Relaxed crystal structures

TaPt3 (Pmmn), relaxed in PBE:
{"group": "Pmmn", "origin": 2, "cell": {"a": 4.611, "b": 5.602, "c": 4.931}, "sites": [["Ta", "2a", 0.25, 0.25, 0.16], ["Pt", "2b", 0.25, 0.75, 0.1583], ["Pt", "4e", 0.25, -0.0001, 0.666]]}

TaPt (Pmma), relaxed in PBE:
{"group": "Pmma", "cell": {"a": 4.669, "b": 2.81, "c": 5.029}, "sites": [["Ta", "2e", 0.25, 0, 0.3187], ["Pt", "2f", 0.25, 0.5, 0.823]]}

TiTaRu2 (Fm-3m), relaxed in PBE:
{"group": "Fm-3m", "cell": {"a": 6.259}, "sites": [["Ta", "4a", 0, 0, 0], ["Ti", "4b", 0.5, 0.5, 0.5], ["Ru", "8c", 0.25, 0.25, 0.25]]}

Ti2TaOs2Ir (P-3m1), relaxed in PBE:
{"group": "P-3m1", "cell": {"a": 4.428, "c": 5.444}, "sites": [["Ta", "1a", 0, 0, 0], ["Ir", "1b", 0, 0, 0.5], ["Ti", "2d", "1/3", "2/3", 0.3305], ["Os", "2d", "1/3", "2/3", 0.8274]]}

Ti2TaRu2Rh (P-3m1), no spin, relaxed in PBE:
{"group": "P-3m1", "cell": {"a": 4.408, "c": 5.428}, "sites": [["Ta", "1a", 0, 0, 0], ["Rh", "1b", 0, 0, 0.5], ["Ti", "2d", "1/3", "2/3", 0.3312], ["Ru", "2d", "1/3", "2/3", 0.83]]}

NbPt2 (Cmcm), no spin, relaxed in PBE:
{"group": "Cmcm", "cell": {"a": 8.482, "b": 4.934, "c": 4.661}, "sites": [["Nb", "4c", 0, 0.2005, 0.25], ["Pt", "8g", 0.3354, 0.1846, 0.25]]}

TaPt2 (I4/mmm), no spin, relaxed in PBE:
{"group": "I4/mmm", "cell": {"a": 3.41, "c": 8.498}, "sites": [["Ta", "2a", 0, 0, 0], ["Pt", "4e", 0, 0, 0.3383]]}

TaIr (Pmma), relaxed in PBE:
{"group": "Pmma", "cell": {"a": 4.649, "b": 2.849, "c": 4.897}, "sites": [["Ta", "2e", 0.25, 0, 0.3024], ["Ir", "2f", 0.25, 0.5, 0.8097]]}

Ta3NbIrPt3 (Pmm2), no spin, relaxed in PBE:
{"group": "Pmm2", "cell": {"a": 9.346, "b": 2.819, "c": 4.988}, "sites": [["Ta", "1a", 0, 0, 0.314], ["Ir", "1b", 0, 0.5, 0.8133], ["Ta", "2e", 0.247, 0, 0.6884], ["Pt", "2f", 0.2496, 0.5, 0.1819], ["Nb", "1c", 0.5, 0, 0.323], ["Pt", "1d", 0.5, 0.5, 0.8266]]}

Ta7Nb3Ir3Pt7 (Pmm2), relaxed in PBE:
{"group": "Pmm2", "cell": {"a": 23.359, "b": 2.818, "c": 4.985}, "sites": [["Ta", "1a", 0, 0, 0.311], ["Ir", "1b", 0, 0.5, 0.8085], ["Ta", "2e", 0.0999, 0, 0.6875], ["Pt", "2f", 0.1001, 0.5, 0.1782], ["Ta", "2e", 0.2001, 0, 0.3113], ["Ir", "2f", 0.1996, 0.5, 0.8107], ["Ta", "2e", 0.2984, 0, 0.6867], ["Pt", "2f", 0.3001, 0.5, 0.181], ["Nb", "2e", 0.4013, 0, 0.322], ["Pt", "2f", 0.3989, 0.5, 0.8253], ["Nb", "1c", 0.5, 0, 0.6796], ["Pt", "1d", 0.5, 0.5, 0.1725]]}
